Relaxed structures from a DFT study of these cases:
- a regular Si-Si bond with added F near the interface of SiO2 on Si(001)
- a regular Si-Si bond near the interface of SiO2 on Si(001)

They can include metastable forms and reference structures, such as a clean host or a free molecule. Learned potentials proposed many of the starting structures, and made any amorphous part.

A periodic cell (FH6O86Si166, net moment 1 μB), relaxed in r2SCAN:
259
Lattice="12.1738 0 0 0 12.1738 0 -0.3008 0.1299 29.8115" pbc="T T T"
O 5.961 6.056 0.084
Si 9.354 11.246 0.102
O 3.799 1.386 0.199
Si 2.453 8.946 0.393
Si 2.25 0.921 0.531
O 10.416 10.087 0.463
Si 4.473 5.545 0.629
Si 11.722 7.674 0.621
Si 7.108 10.561 0.614
Si 5.278 1.917 0.686
Si 11.898 3.904 0.723
Si 7.446 6.606 0.656
Si 9.549 3.279 0.885
O 9.872 0.3 1.006
Si 2.315 10.978 1.669
Si 3.503 7.335 1.808
Si 6.105 0.074 1.909
Si 1.105 2.43 1.942
Si 7.186 8.577 1.909
Si 10.9 9.429 1.91
Si 8.402 4.962 2.025
Si 12.091 5.865 1.973
Si 4.81 3.73 2.06
Si 9.651 1.39 2.211
Si 4.166 11.557 3.135
Si 1.752 6.639 3.249
Si 5.304 8.01 3.218
Si 0.508 10.415 3.151
Si 2.908 3.137 3.307
Si 9.024 9.073 3.302
Si 7.791 0.683 3.422
Si 11.571 1.778 3.442
Si 6.628 4.283 3.399
Si 10.236 5.553 3.377
Si 1.112 8.549 4.532
Si 3.537 1.216 4.551
Si 5.962 6.185 4.614
Si 4.738 9.799 4.618
Si 8.417 10.934 4.632
Si 10.859 3.675 4.681
Si 2.35 4.916 4.712
Si 12.114 12.102 4.711
Si 7.19 2.48 4.776
Si 9.636 7.34 4.751
Si 1.771 0.608 6.007
Si 5.319 1.834 6.014
Si 0.506 4.302 6.033
Si 4.183 5.531 6.028
Si 7.759 6.747 6.024
Si 11.513 7.968 6.013
Si 2.915 9.156 5.965
Si 6.58 10.364 6
Si 10.235 11.509 5.996
Si 9.049 3.069 6.069
Si 9.621 1.173 7.325
Si 1.13 2.454 7.353
Si 4.754 3.681 7.373
Si 8.386 4.913 7.373
Si -0.073 6.134 7.381
Si 3.56 7.355 7.373
Si 7.196 8.561 7.401
Si 10.871 9.751 7.415
Si 2.344 10.967 7.376
Si 5.969 12.189 7.368
Si 11.452 1.767 8.634
Si 7.802 0.635 8.722
Si 2.941 3.072 8.742
Si 10.218 5.585 8.679
Si 4.158 11.571 8.743
Si 6.58 4.276 8.751
Si 1.748 6.735 8.752
Si 5.384 7.944 8.765
Si 9.035 9.149 8.772
Si 0.522 10.403 8.761
Si 10.347 3.517 9.692
Si -0.091 0.066 10.12
Si 3.528 1.236 10.092
Si 7.142 2.434 10.097
Si 2.464 4.933 10.103
Si 6.015 6.11 10.13
Si 9.648 7.318 10.14
Si 1.133 8.562 10.094
Si 4.785 9.771 10.116
Si 8.422 11.003 10.095
F 11.79 3.707 10.924
Si 1.732 0.678 11.494
Si 5.336 1.831 11.455
Si 8.921 3.074 11.469
Si 4.229 5.521 11.549
Si 7.833 6.692 11.513
Si 11.499 7.937 11.459
Si 2.956 9.149 11.452
Si 6.608 10.402 11.466
Si 10.246 11.632 11.453
Si 0.942 4.387 11.759
Si 6.002 0.055 12.835
Si 9.693 1.319 12.812
Si 7.199 8.56 12.794
Si 10.841 9.777 12.768
Si 2.342 10.976 12.778
Si 4.835 3.644 12.869
Si 8.461 4.872 12.922
Si 0.011 6.181 12.89
Si 3.555 7.369 12.875
Si 1.319 2.457 13.025
Si 9.004 9.203 14.122
Si 0.511 10.335 14.096
Si 7.847 0.757 14.161
Si 11.52 1.928 14.215
Si 10.378 5.507 14.2
Si 5.395 7.995 14.189
Si 4.156 11.562 14.152
Si 6.607 4.236 14.298
Si 1.788 6.742 14.32
Si 3.152 3.013 14.39
Si 9.735 7.408 15.442
Si 8.386 11.074 15.435
Si -0.081 12.168 15.42
Si 5.992 6.173 15.509
Si 1.072 8.588 15.602
Si 4.792 9.796 15.579
Si 3.648 1.093 15.687
Si 10.952 3.719 15.659
Si 2.54 4.909 15.652
Si 7.179 2.394 15.762
Si 7.962 6.592 16.667
Si 10.293 11.457 16.723
Si 1.791 0.128 16.826
Si 6.477 10.929 16.801
Si 8.916 3.555 16.902
Si 11.258 8.479 16.904
Si 2.85 9.389 16.862
Si 5.591 1.043 17.042
Si 0.705 4.343 16.958
O 8.315 5.065 17.142
Si 4.336 5.596 17.059
O 10.735 9.975 17.267
O 2.345 10.858 17.371
O 0.403 5.808 17.604
H 4.83 4.377 17.769
H 10.044 0.175 17.887
O 7.863 7.613 17.936
O 1.24 0.805 18.202
O 1.06 3.394 18.242
O 3.086 8.452 18.201
O 6.934 10.158 18.191
O 9.261 3.107 18.441
O 11.342 7.862 18.416
Si 4.161 7.327 18.686
Si 7.057 8.676 18.839
Si 11.718 6.363 18.855
O 10.384 5.479 19.004
O 5.556 8.098 18.997
Si 1.593 2.112 19.069
Si 4.627 1.35 19.225
O 3.207 2.18 19.244
Si 9.688 4.156 19.611
O 4.356 12.02 19.819
O 5.617 2.157 20.224
O 0.438 6.346 20.181
O 3.724 6.736 20.158
O 7.862 8.808 20.23
O 8.407 4.638 20.442
O 0.804 1.987 20.477
O 10.782 3.432 20.517
H 2.149 11.014 20.579
O 6.071 5.713 20.804
O 10.597 0.884 21.138
O 8.002 1.473 21.069
H 2.419 7.969 21.125
O 8.733 11.149 21.128
Si 3.477 11.388 21.055
Si 11.548 2.205 21.203
Si 4.714 6.358 21.408
Si 6.562 2.037 21.531
Si 7.278 4.929 21.535
Si 8.136 9.706 21.548
Si 9.116 0.449 21.646
Si 0.546 6.943 21.675
O 4.211 10.088 21.679
O 1.732 8.03 21.797
O 6.75 3.522 22.146
O 11.325 7.655 22.056
O 3.361 0.348 22.209
O 5.09 7.699 22.217
O 4.003 5.246 22.334
O 6.729 9.838 22.322
O 9.202 9.043 22.544
O 0.77 5.665 22.643
Si 5.246 9.263 22.595
O 5.875 1.077 22.653
O 11.78 2.646 22.741
O 7.787 5.858 22.762
Si 4.345 1.136 23.215
O 3.902 2.684 23.168
O 9.965 4.566 23.205
Si 10.402 8.237 23.234
O 9.022 0.547 23.26
Si 3.873 4.229 23.588
Si 10.996 3.509 23.866
Si 8.958 5.653 23.863
O 9.755 7.032 24.113
Si 1.07 5.302 24.181
O 11.302 9.147 24.232
O 4.984 9.435 24.192
O 2.449 4.492 24.292
O 11.287 0.228 24.457
Si 9.84 0.933 24.59
O 4.247 0.453 24.686
O -0.099 4.327 24.75
O 5.039 4.507 24.684
O 10.093 2.519 24.764
O 1.137 6.668 25.026
O 1.693 11.992 24.957
O 4.798 7.05 25.125
O 8.376 5.11 25.259
Si 5.432 8.503 25.446
O 7.059 8.484 25.592
Si 0.215 12.157 25.6
Si 11.179 9.379 25.84
Si 3.082 12.275 25.757
O 9.047 0.437 25.884
Si 4.937 5.62 25.858
O 9.584 9.426 26.09
O -0.247 10.754 26.305
Si 1.114 7.376 26.476
O 2.259 8.521 26.493
O 0.305 1.321 26.551
O 11.861 8.136 26.642
Si 8.067 9.258 26.609
O 2.901 1.393 26.728
Si 7.739 5.068 26.736
O 6.272 5.745 26.749
O 3.309 11.003 26.723
O 3.664 5.256 26.764
O 7.443 10.742 26.805
O 4.817 8.97 26.874
O 7.444 3.545 27.172
Si 3.321 9.476 27.248
Si 8.261 12.089 27.173
Si 1.546 1.928 27.448
O 1.736 3.549 27.6
O 1.373 6.207 27.587
O 7.25 1.028 27.744
O 8.726 5.864 27.749
Si 2.463 5.003 27.805
O 8.161 8.463 28.011
O 9.311 11.728 28.349
Si 7.268 2.508 28.391
Si 8.728 7.142 28.781
O 3.014 9.379 28.836
O 1.254 1.211 28.874
H -0.175 4.272 29.125
O 5.874 2.607 29.227
H 6.025 10.48 29.178
O 8.544 2.786 29.338
O 3.142 5.142 29.27
O 10.257 7.416 29.311
O 0.657 8.455 29.796

A periodic cell (FH6O86Si166, net moment 1 μB), relaxed in r2SCAN:
259
Lattice="12.1738 0 0 0 12.1738 0 -0.3008 0.1299 29.8115" pbc="T T T"
O 5.973 6.074 0.096
Si 9.371 11.258 0.102
O 3.813 1.399 0.209
Si 2.464 8.956 0.397
Si 2.263 0.935 0.535
O 10.424 10.092 0.47
Si 4.485 5.559 0.632
Si 11.73 7.682 0.627
Si 7.123 10.578 0.618
Si 5.293 1.932 0.69
Si 11.91 3.917 0.727
Si 7.461 6.623 0.664
Si 9.56 3.29 0.888
O 9.899 0.313 1
Si 2.326 10.99 1.682
Si 3.519 7.349 1.822
Si 6.119 0.088 1.917
Si 1.116 2.445 1.95
Si 7.205 8.598 1.921
Si 10.91 9.438 1.918
Si 8.414 4.972 2.029
Si 12.105 5.875 1.986
Si 4.821 3.745 2.069
Si 9.67 1.398 2.21
Si 4.179 11.573 3.139
Si 5.326 8.023 3.23
Si 0.517 10.423 3.16
Si 2.921 3.149 3.315
Si 1.768 6.65 3.258
Si 9.041 9.093 3.32
Si 7.813 0.691 3.423
Si 11.583 1.79 3.449
Si 6.643 4.292 3.405
Si 10.246 5.559 3.383
Si 1.127 8.56 4.548
Si 3.55 1.228 4.566
Si 5.986 6.192 4.632
Si 4.755 9.819 4.625
Si 10.875 3.687 4.697
Si 2.363 4.927 4.726
Si 8.445 10.961 4.661
Si -0.046 12.116 4.724
Si 7.212 2.485 4.776
Si 9.651 7.348 4.758
Si 1.778 0.624 6.021
Si 5.344 1.841 6.014
Si 0.521 4.311 6.049
Si 4.206 5.536 6.035
Si 7.792 6.746 6.048
Si 11.522 7.973 6.02
Si 2.934 9.179 5.969
Si 6.597 10.377 6.008
Si 10.257 11.557 6.038
Si 9.062 3.075 6.076
Si 9.661 1.224 7.391
Si 1.137 2.465 7.377
Si 4.785 3.679 7.373
Si 8.418 4.916 7.4
Si -0.072 6.142 7.401
Si 3.574 7.375 7.367
Si 7.206 8.569 7.41
Si 10.879 9.762 7.417
Si 2.353 10.98 7.393
Si 5.983 12.2 7.38
Si 7.815 0.645 8.732
Si 2.976 3.105 8.743
Si 10.242 5.556 8.736
Si 1.765 6.766 8.738
Si 11.458 1.873 8.75
Si 6.603 4.277 8.755
Si 5.392 7.942 8.769
Si 9.04 9.162 8.774
Si 0.518 10.403 8.767
Si 4.173 11.579 8.756
Si -0.087 0.053 10.128
Si 3.558 1.242 10.105
Si 7.214 2.459 10.119
Si 10.81 3.737 10.094
Si 2.422 4.976 10.1
Si 6.007 6.101 10.135
Si 9.643 7.332 10.139
Si 1.119 8.563 10.099
Si 4.783 9.766 10.122
Si 8.428 11.01 10.106
F 1.07 2.649 10.295
Si 0.622 4.13 11.364
Si 1.742 0.647 11.52
Si 5.385 1.837 11.451
Si 9.03 3.112 11.475
Si 4.202 5.511 11.53
Si 7.83 6.686 11.512
Si 11.494 7.9 11.478
Si 2.951 9.124 11.454
Si 6.605 10.399 11.468
Si 10.252 11.618 11.464
Si -0.003 6.017 12.745
Si 9.688 1.305 12.824
Si 7.187 8.55 12.791
Si 10.836 9.756 12.768
Si 2.34 10.942 12.781
Si 5.997 12.223 12.841
Si 4.798 3.632 12.856
Si 8.441 4.87 12.932
Si 3.536 7.341 12.866
Si 1.201 2.47 12.983
Si 8.993 9.191 14.13
Si 0.5 10.31 14.104
Si 4.142 11.543 14.148
Si 7.837 0.747 14.165
Si 10.385 5.508 14.171
Si 1.719 6.675 14.24
Si 5.375 7.982 14.184
Si 11.492 1.893 14.251
Si 3.069 3.005 14.335
Si 6.575 4.226 14.287
Si 9.727 7.385 15.43
Si 8.371 11.062 15.442
Si -0.104 12.137 15.44
Si 5.974 6.161 15.499
Si 10.921 3.717 15.649
Si 2.514 4.897 15.616
Si 1.049 8.524 15.561
Si 4.78 9.782 15.572
Si 3.606 1.09 15.655
Si 7.155 2.391 15.755
Si 7.947 6.588 16.665
Si 10.277 11.424 16.741
Si 1.775 0.097 16.824
Si 2.825 9.344 16.835
Si 6.449 10.926 16.8
Si 8.892 3.557 16.901
Si 0.688 4.321 16.937
Si 11.247 8.45 16.902
Si 5.554 1.045 17.019
Si 4.311 5.578 17.038
O 8.285 5.064 17.156
O 10.717 9.938 17.274
O 2.314 10.81 17.339
O 0.411 5.779 17.611
H 4.801 4.353 17.741
H 10.027 0.133 17.912
O 7.849 7.625 17.92
O 1.267 0.759 18.224
O 1.041 3.348 18.205
O 3.068 8.422 18.182
O 6.905 10.163 18.196
O 9.233 3.097 18.44
O 11.345 7.835 18.413
Si 4.149 7.303 18.672
Si 7.036 8.676 18.831
Si 11.718 6.336 18.853
O 10.379 5.46 18.994
O 5.54 8.085 18.983
Si 1.589 2.093 19.06
Si 4.616 1.353 19.213
O 3.201 2.192 19.248
Si 9.673 4.144 19.606
O 4.341 12.025 19.811
O 5.621 2.149 20.209
O 0.429 6.32 20.185
O 3.716 6.722 20.15
O 7.842 8.806 20.223
O 8.403 4.642 20.444
O 0.796 1.983 20.469
O 10.764 3.416 20.512
H 2.142 11.011 20.585
O 6.066 5.718 20.804
O 10.597 0.872 21.143
O 8.005 1.478 21.073
H 2.412 7.961 21.108
O 8.718 11.149 21.121
Si 3.471 11.393 21.052
Si 11.543 2.197 21.197
Si 4.705 6.358 21.404
Si 6.559 2.036 21.52
Si 7.271 4.929 21.534
Si 8.129 9.702 21.539
Si 9.112 0.444 21.645
Si 0.545 6.93 21.672
O 4.215 10.098 21.678
O 1.728 8.023 21.783
O 6.739 3.521 22.139
O 11.326 7.642 22.059
O 3.355 0.352 22.208
O 5.073 7.702 22.211
O 4 5.247 22.337
O 6.73 9.827 22.329
O 9.208 9.043 22.524
O 5.872 1.075 22.642
O 0.779 5.66 22.647
Si 5.242 9.263 22.592
O 11.778 2.648 22.734
O 7.78 5.853 22.766
Si 4.345 1.137 23.209
O 3.905 2.685 23.171
O 9.971 4.578 23.202
Si 10.401 8.238 23.226
O 9.021 0.535 23.261
Si 3.875 4.23 23.591
Si 10.996 3.513 23.858
Si 8.957 5.657 23.86
O 9.744 7.043 24.112
Si 1.074 5.298 24.185
O 11.3 9.151 24.225
O 4.98 9.436 24.191
O 2.454 4.491 24.302
O 11.29 0.239 24.459
Si 9.839 0.936 24.586
O 4.25 0.454 24.683
O -0.097 4.321 24.749
O 5.043 4.509 24.686
O 10.085 2.524 24.751
O 1.139 6.665 25.029
O 1.696 12.001 24.957
O 4.805 7.053 25.128
O 8.384 5.115 25.261
Si 5.434 8.508 25.445
O 7.061 8.493 25.595
Si 0.218 12.164 25.601
Si 11.182 9.384 25.833
Si 3.086 12.281 25.755
O 9.05 0.446 25.885
Si 4.944 5.623 25.859
O 9.587 9.434 26.087
O -0.242 10.757 26.3
Si 1.116 7.38 26.475
O 2.26 8.525 26.495
O 0.311 1.325 26.558
O 11.863 8.14 26.638
Si 8.072 9.265 26.609
O 2.908 1.399 26.727
Si 7.747 5.074 26.737
O 3.308 11.009 26.723
O 3.672 5.263 26.768
O 6.279 5.747 26.751
O 7.449 10.749 26.81
O 4.819 8.976 26.874
O 7.456 3.55 27.174
Si 3.323 9.482 27.247
Si 8.271 12.094 27.175
Si 1.555 1.935 27.449
O 1.747 3.555 27.608
O 1.379 6.214 27.591
O 7.263 1.032 27.756
Si 2.471 5.013 27.808
O 8.732 5.87 27.755
O 8.171 8.47 28.011
O 9.325 11.731 28.348
Si 7.281 2.516 28.394
Si 8.738 7.151 28.782
O 3.019 9.388 28.837
O 1.268 1.22 28.878
H -0.159 4.287 29.131
O 5.887 2.62 29.231
H 6.039 10.493 29.184
O 8.557 2.797 29.341
O 3.152 5.159 29.274
O 10.267 7.422 29.316
O 0.668 8.463 29.808

A periodic cell (FH6O86Si166, charge +1), relaxed in r2SCAN:
259
Lattice="12.1738 0 0 0 12.1738 0 -0.3008 0.1299 29.8115" pbc="T T T"
O 5.979 6.037 0.082
Si 9.379 11.229 0.089
O 3.822 1.37 0.207
Si 2.478 8.928 0.387
O 10.437 10.064 0.446
Si 2.27 0.907 0.522
Si 4.491 5.529 0.624
Si 7.467 6.587 0.641
Si 11.745 7.649 0.606
Si 7.135 10.542 0.601
Si 5.301 1.906 0.683
Si 11.917 3.886 0.714
Si 9.569 3.259 0.873
O 9.896 0.267 1.018
Si 2.339 10.96 1.656
Si 3.531 7.318 1.814
Si 6.138 0.058 1.894
Si 1.127 2.416 1.935
Si 7.206 8.556 1.895
Si 10.919 9.403 1.889
Si 8.422 4.941 2.014
Si 12.114 5.844 1.966
Si 4.832 3.718 2.063
Si 9.672 1.373 2.204
Si 0.529 10.384 3.129
Si 4.203 11.53 3.107
Si 1.775 6.616 3.246
Si 5.341 7.987 3.226
Si 2.927 3.123 3.304
Si 9.043 9.046 3.283
Si 7.814 0.672 3.42
Si 11.593 1.762 3.432
Si 6.657 4.266 3.4
Si 10.255 5.533 3.364
Si 3.592 1.191 4.512
Si 1.133 8.526 4.526
Si 6.003 6.159 4.635
Si 4.765 9.786 4.609
Si 8.428 10.906 4.607
Si 10.885 3.659 4.672
Si 2.369 4.899 4.721
Si 9.656 7.317 4.74
Si -0.032 12.074 4.679
Si 7.22 2.468 4.786
Si 1.837 0.539 5.939
Si 5.341 1.824 6.014
Si 0.513 4.281 6.04
Si 4.208 5.515 6.032
Si 11.528 7.935 6
Si 2.945 9.129 5.951
Si 6.602 10.355 5.997
Si 10.261 11.458 5.954
Si 9.09 3.061 6.075
Si 7.81 6.72 6.055
Si 9.634 1.112 7.277
Si 1.237 2.394 7.263
Si 4.775 3.668 7.379
Si 8.429 4.891 7.429
Si -0.065 6.118 7.401
Si 3.577 7.341 7.371
Si 7.205 8.552 7.403
Si 10.881 9.719 7.402
Si 2.385 10.935 7.363
Si 5.999 12.19 7.372
Si 11.637 1.42 8.417
Si 7.832 0.654 8.736
Si 2.957 3.056 8.745
Si 1.765 6.713 8.745
Si 0.559 10.318 8.727
Si 4.184 11.566 8.743
Si 6.586 4.292 8.765
Si 10.222 5.673 8.76
Si 5.387 7.946 8.768
Si 9.022 9.198 8.766
F 11.092 2.805 9.344
Si 3.579 1.239 10.093
Si 7.236 2.491 10.112
Si 2.365 4.894 10.108
Si 5.974 6.112 10.145
Si 1.136 8.516 10.105
Si 4.785 9.77 10.123
Si 8.419 11.028 10.11
Si -0.032 12.116 10.127
Si 9.594 7.412 10.177
Si 10.752 4.137 10.43
Si 1.756 0.681 11.481
Si 5.398 1.864 11.455
Si 4.155 5.509 11.531
Si 7.784 6.718 11.54
Si 11.471 7.972 11.479
Si 2.945 9.155 11.455
Si 6.598 10.419 11.476
Si 10.246 11.657 11.455
Si 8.969 3.178 11.582
Si 0.603 4.368 11.57
Si 5.99 0.072 12.843
Si 9.685 1.334 12.84
Si 7.168 8.585 12.821
Si 10.825 9.811 12.792
Si 2.326 10.982 12.784
Si 1.169 2.497 12.913
Si 4.8 3.659 12.861
Si -0.041 6.187 12.887
Si 3.52 7.369 12.874
Si 8.386 4.941 13.013
Si 8.982 9.228 14.142
Si 0.494 10.358 14.114
Si 7.823 0.774 14.174
Si 11.488 1.931 14.243
Si 10.341 5.55 14.238
Si 5.354 8.005 14.196
Si 4.133 11.579 14.151
Si 3.043 3.036 14.3
Si 6.528 4.261 14.341
Si 1.741 6.752 14.309
Si -0.108 12.18 15.444
Si 5.943 6.201 15.542
Si 9.705 7.444 15.478
Si 8.364 11.097 15.458
Si 3.585 1.129 15.646
Si 2.497 4.916 15.626
Si 1.041 8.597 15.607
Si 4.758 9.812 15.578
Si 10.918 3.74 15.67
Si 7.14 2.413 15.772
Si 7.925 6.617 16.686
Si 1.766 0.146 16.832
Si 6.435 10.95 16.801
Si 10.269 11.476 16.753
Si 8.881 3.575 16.912
Si 11.236 8.502 16.934
Si 2.82 9.4 16.866
Si 5.532 1.069 17.021
Si 0.678 4.359 16.958
O 8.281 5.085 17.142
Si 4.277 5.605 17.066
O 10.719 9.998 17.298
O 2.324 10.875 17.363
O 0.389 5.828 17.598
H 4.777 4.378 17.756
H 10.021 0.204 17.908
O 7.836 7.64 17.949
O 1.235 0.824 18.209
O 1.045 3.409 18.234
O 3.049 8.465 18.203
O 6.886 10.18 18.19
O 9.23 3.121 18.445
O 11.334 7.875 18.435
Si 4.12 7.337 18.698
Si 7.017 8.7 18.847
Si 11.707 6.369 18.861
O 10.373 5.482 18.988
O 5.52 8.108 18.981
Si 1.58 2.135 19.075
Si 4.602 1.364 19.224
O 3.194 2.211 19.248
Si 9.671 4.169 19.615
O 4.326 12.034 19.807
O 5.62 2.157 20.202
O 0.428 6.333 20.183
O 3.701 6.749 20.172
O 7.819 8.834 20.235
O 8.394 4.663 20.439
O 0.793 2.01 20.48
O 10.766 3.441 20.513
H 2.137 11.008 20.586
O 6.054 5.729 20.799
O 10.592 0.892 21.132
O 8.002 1.49 21.066
H 2.406 7.979 21.139
O 8.72 11.163 21.127
Si 3.464 11.397 21.056
Si 11.535 2.217 21.205
Si 4.702 6.372 21.417
Si 6.556 2.045 21.519
Si 7.26 4.942 21.532
Si 9.111 0.462 21.644
Si 8.123 9.723 21.556
Si 0.536 6.939 21.677
O 4.216 10.108 21.682
O 1.7 8.05 21.79
O 6.73 3.532 22.131
O 11.304 7.629 22.057
O 3.348 0.362 22.203
O 5.082 7.717 22.215
O 3.998 5.261 22.349
O 6.727 9.853 22.347
O 9.203 9.052 22.53
O 5.868 1.08 22.634
O 0.785 5.666 22.644
Si 5.242 9.278 22.604
O 11.767 2.657 22.741
O 7.77 5.863 22.763
Si 4.342 1.141 23.207
O 3.905 2.691 23.164
O 9.959 4.579 23.202
Si 10.391 8.236 23.229
O 9.021 0.559 23.259
Si 3.872 4.232 23.595
Si 10.987 3.521 23.867
Si 8.945 5.659 23.858
O 9.729 7.045 24.116
Si 1.074 5.301 24.184
O 11.303 9.14 24.223
O 4.977 9.437 24.202
O 2.448 4.485 24.303
O 11.289 0.24 24.456
Si 9.841 0.942 24.588
O 4.25 0.452 24.677
O 5.04 4.503 24.69
O 10.087 2.529 24.767
O -0.105 4.336 24.75
O 1.147 6.666 25.029
O 1.698 11.994 24.953
O 4.81 7.047 25.129
O 8.368 5.104 25.252
Si 5.439 8.501 25.447
O 7.067 8.481 25.59
Si 0.22 12.158 25.594
Si 11.188 9.377 25.83
Si 3.089 12.272 25.751
O 9.047 0.438 25.88
Si 4.945 5.617 25.862
O 9.593 9.425 26.086
O -0.241 10.753 26.294
Si 1.121 7.374 26.477
O 2.268 8.517 26.5
O 0.312 1.319 26.554
O 11.869 8.137 26.641
Si 8.079 9.249 26.604
O 2.911 1.39 26.725
Si 7.743 5.056 26.73
O 3.315 11.001 26.721
O 3.673 5.26 26.772
O 6.278 5.734 26.76
O 7.456 10.732 26.817
O 4.83 8.968 26.879
O 7.455 3.532 27.168
Si 3.334 9.475 27.244
Si 8.272 12.081 27.169
Si 1.556 1.925 27.441
O 1.744 3.545 27.605
O 1.379 6.206 27.594
O 8.741 5.843 27.743
O 7.256 1.011 27.753
Si 2.469 5.002 27.805
O 8.182 8.447 28.005
O 9.331 11.731 28.344
Si 7.281 2.496 28.385
Si 8.749 7.124 28.764
O 3.037 9.372 28.837
O 1.272 1.207 28.872
H -0.152 4.255 29.119
O 5.894 2.607 29.233
H 6.038 10.464 29.174
O 8.562 2.766 29.332
O 3.148 5.134 29.277
O 10.279 7.387 29.304
O 0.685 8.43 29.799
